Relaxed crystal structures

Y3Cu3O7 (Cm), relaxed in r2SCAN:
{"group": "Cm", "cell": {"a": 6.154, "b": 10.627, "c": 6.08, "beta": 110.8}, "sites": [["Y", "2a", 0.8333, 0, 0.5], ["Y", "4b", 0.3096, 0.1662, 0.4351], ["Cu", "2a", 0.3135, 0, -0.0482], ["Cu", "4b", 0.8196, 0.1528, -0.0479], ["O", "2a", 0.9813, 0, 0.9147], ["O", "2a", 0.4419, 0, 0.2744], ["O", "2a", 0.2386, 0, 0.6308], ["O", "4b", 0.9099, 0.1615, 0.2733], ["O", "4b", 0.6987, 0.1793, 0.6325]]}

La3Cu3O7 (Cm), relaxed in r2SCAN:
{"group": "Cm", "cell": {"a": 6.687, "b": 11.533, "c": 6.117, "beta": 112.22}, "sites": [["La", "2a", 0.8333, 0, 0.5], ["La", "4b", 0.3175, 0.1663, 0.456], ["Cu", "2a", 0.2944, 0, 0.968], ["Cu", "4b", 0.8381, 0.1447, 0.9684], ["O", "2a", 0.9896, 0, 0.9476], ["O", "2a", 0.4412, 0, 0.2882], ["O", "2a", 0.2361, 0, 0.6502], ["O", "4b", 0.9191, 0.1644, 0.287], ["O", "4b", 0.7091, 0.1751, 0.6512]]}

Cs2Cu3O4 (R-3m), relaxed in r2SCAN:
{"group": "R-3m", "cell": {"a": 5.225, "c": 20.887}, "sites": [["Cs", "6c", 0, 0, 0.1145], ["Cu", "9e", 0.5, 0, 0], ["O", "6c", 0, 0, 0.2727], ["O", "6c", 0, 0, 0.3924]]}

Rb2Cu3O4 (R-3m), relaxed in r2SCAN:
{"group": "R-3m", "cell": {"a": 5.179, "c": 19.266}, "sites": [["Rb", "6c", 0, 0, 0.1186], ["Cu", "9e", 0.5, 0, 0], ["O", "6c", 0, 0, 0.2672], ["O", "6c", 0, 0, 0.3977]]}

Na2CuO2 (Immm), relaxed in r2SCAN:
{"group": "Immm", "cell": {"a": 4.479, "b": 2.941, "c": 9.811}, "sites": [["Na", "4j", 0.5, 0, 0.3126], ["Cu", "2b", 0, 0.5, 0.5], ["O", "4i", 0, 0, 0.3678]]}

Ca4Cu5O10 (C2/m), relaxed in r2SCAN:
{"group": "C2/m", "cell": {"a": 13.756, "b": 10.616, "c": 3.535, "beta": 115.2}, "sites": [["Ca", "8j", 0.1274, 0.2508, 0.5057], ["Cu", "2a", 0, 0, 0], ["Cu", "4i", 0.1953, 0, 0.9309], ["Cu", "4i", 0.3926, 0, 0.9462], ["O", "8j", 0.0904, 0.1182, 0.9478], ["O", "8j", 0.2909, 0.127, 0.8757], ["O", "4g", 0.5, 0.1171, 0]]}

KCu2O2 (Cmcm), relaxed in r2SCAN:
{"group": "Cmcm", "cell": {"a": 2.999, "b": 14.294, "c": 6.608}, "sites": [["K", "4c", 0, 0.3137, 0.25], ["Cu", "4a", 0, 0, 0], ["Cu", "4c", 0, 0.6159, 0.25], ["O", "8f", 0, 0.125, 0.0549]]}

RbCu2O2 (Cmcm), relaxed in r2SCAN:
{"group": "Cmcm", "cell": {"a": 3.05, "b": 14.654, "c": 6.862}, "sites": [["Rb", "4c", 0, 0.3134, 0.25], ["Cu", "4a", 0, 0, 0], ["Cu", "4c", 0, 0.6112, 0.25], ["O", "8f", 0, 0.1204, 0.0634]]}

KCu2O2 (Cmcm), relaxed in HSE06:
{"group": "Cmcm", "cell": {"a": 2.997, "b": 14.574, "c": 6.654}, "sites": [["K", "4c", 0, 0.3173, 0.25], ["Cu", "4a", 0, 0, 0], ["Cu", "4c", 0, 0.6173, 0.25], ["O", "8f", 0, 0.1234, 0.0562]]}
